Relaxed structures from a DFT study of anatase TiO2 with 1 Y for Ti and 1 Ta for Ti in 8 formula units; lowest arrangement found, stress-free

They can include metastable forms, forms that only their symmetry keeps from distorting, and reference structures, such as a clean host or a free molecule. Many lattices were held, and may come from another functional. Learned potentials proposed many of the starting structures, and made any amorphous part.

A crystal, started in the anatase structure (16 O, 1 Ta, 6 Ti and 1 Y atoms), loosely relaxed in PBEsol with the lattice free:
24
Lattice="3.856 3.7765 -0.0041 3.8539 -3.7744 0.0213 -0.0202 0.0314 -10.1133" pbc="T T T"
O 3.832 -1.789 -9.831
O 3.847 0.331 -8.276
O 3.823 3.586 -8.261
Y 3.833 -1.816 -7.627
Ti 3.834 1.955 -7.364
O 1.995 1.963 -6.908
O 5.67 1.957 -6.916
O 3.839 1.94 -5.381
O 3.832 -1.815 -5.278
Ti 5.64 -1.794 -4.997
Ti 5.688 1.925 -5.011
O 1.893 0.064 -4.546
O 5.762 0.073 -4.531
O 2.013 1.979 -2.962
O 5.667 1.945 -2.95
Ta 1.935 0.083 -2.516
Ti 5.802 0.088 -2.505
O 3.838 -3.6 -2.153
O 3.859 -0.05 -2.161
O 5.771 0.056 -0.569
O 1.917 0.034 -0.543
O 3.822 1.92 -0.17
Ti 3.883 -0.031 -0.113
Ti 3.821 3.649 -0.122

A crystal, started in the anatase structure (16 O, 1 Ta, 6 Ti and 1 Y atoms), relaxed in PBEsol with the lattice free:
24
Lattice="3.8447 3.7856 -0.0143 3.842 -3.7828 0.0097 0.0046 0.0298 -10.0943" pbc="T T T"
Ti 0.091 0.053 -10.068
Ti 3.87 0.057 -10.068
O 3.782 -1.848 -9.714
O 3.95 1.937 -9.725
O 3.872 -3.728 -8.12
O 3.877 0.052 -8.133
Ti 3.809 -1.84 -7.707
Ti 3.766 1.946 -7.716
O 5.79 -1.805 -7.398
O 1.953 -1.769 -7.309
O 3.77 -1.98 -5.776
O 3.964 1.812 -5.803
Ti 1.947 -1.887 -5.336
Y 1.946 1.844 -5.092
O 1.945 -0.284 -4.42
O 5.785 0.23 -4.41
O 1.953 1.869 -2.865
O 1.965 -1.876 -2.418
Ti 1.955 -0.087 -2.391
Ta 5.796 -0.015 -2.396
O 0.043 -0.008 -1.994
O 3.866 0.006 -1.999
O 5.792 -0.092 -0.39
O 1.954 0.107 -0.397

A crystal, started in the anatase structure (16 O, 1 Ta, 6 Ti and 1 Y atoms), relaxed in r2SCAN+rVV10 with the lattice free:
24
Lattice="3.847 3.7859 -0.0149 3.8448 -3.7836 0.0092 0.0062 0.0298 -10.0964" pbc="T T T"
Ti 0.093 0.052 -10.073
Ti 3.875 0.055 -10.073
O 3.777 -1.849 -9.722
O 3.965 1.937 -9.731
O 3.874 -3.729 -8.123
O 3.879 0.052 -8.136
Ti 3.817 -1.841 -7.713
Ti 3.775 1.946 -7.722
O 5.794 -1.81 -7.41
O 1.953 -1.774 -7.318
O 3.77 -1.975 -5.78
O 3.967 1.818 -5.805
Ti 1.946 -1.889 -5.342
Y 1.946 1.842 -5.092
O 1.946 -0.292 -4.415
O 5.788 0.235 -4.408
O 1.953 1.871 -2.857
O 1.97 -1.877 -2.399
Ti 1.957 -0.087 -2.389
Ta 5.801 -0.013 -2.395
O 0.043 -0.01 -1.996
O 3.87 0.008 -2.001
O 5.797 -0.104 -0.39
O 1.956 0.118 -0.395

A crystal, started in the anatase structure (16 O, 1 Ta, 6 Ti and 1 Y atoms), relaxed in LDA with the lattice free:
24
Lattice="3.8016 3.7565 -0.0194 3.8015 -3.7563 0.0245 -0.008 0.0562 -10.0275" pbc="T T T"
Ti 0.042 0.077 -9.999
Ti 3.79 0.078 -9.996
O 3.906 1.954 -9.654
O 3.726 -1.803 -9.635
O 3.804 -3.666 -8.051
O 3.824 0.09 -8.073
Ti 3.791 1.966 -7.666
Ti 3.834 -1.791 -7.645
O 5.714 -1.734 -7.331
O 1.913 -1.67 -7.243
O 3.91 1.737 -5.761
O 3.715 -2.019 -5.74
Ti 5.713 1.887 -5.315
Y 1.911 1.827 -5.065
O 1.91 -0.282 -4.384
O 5.713 0.216 -4.381
O 1.921 1.85 -2.85
O 1.948 -1.856 -2.406
Ti 1.924 -0.061 -2.374
Ta 5.726 0 -2.386
O 0.039 -0.012 -1.977
O 3.813 0.014 -1.975
O 5.725 -0.092 -0.377
O 1.924 0.116 -0.39
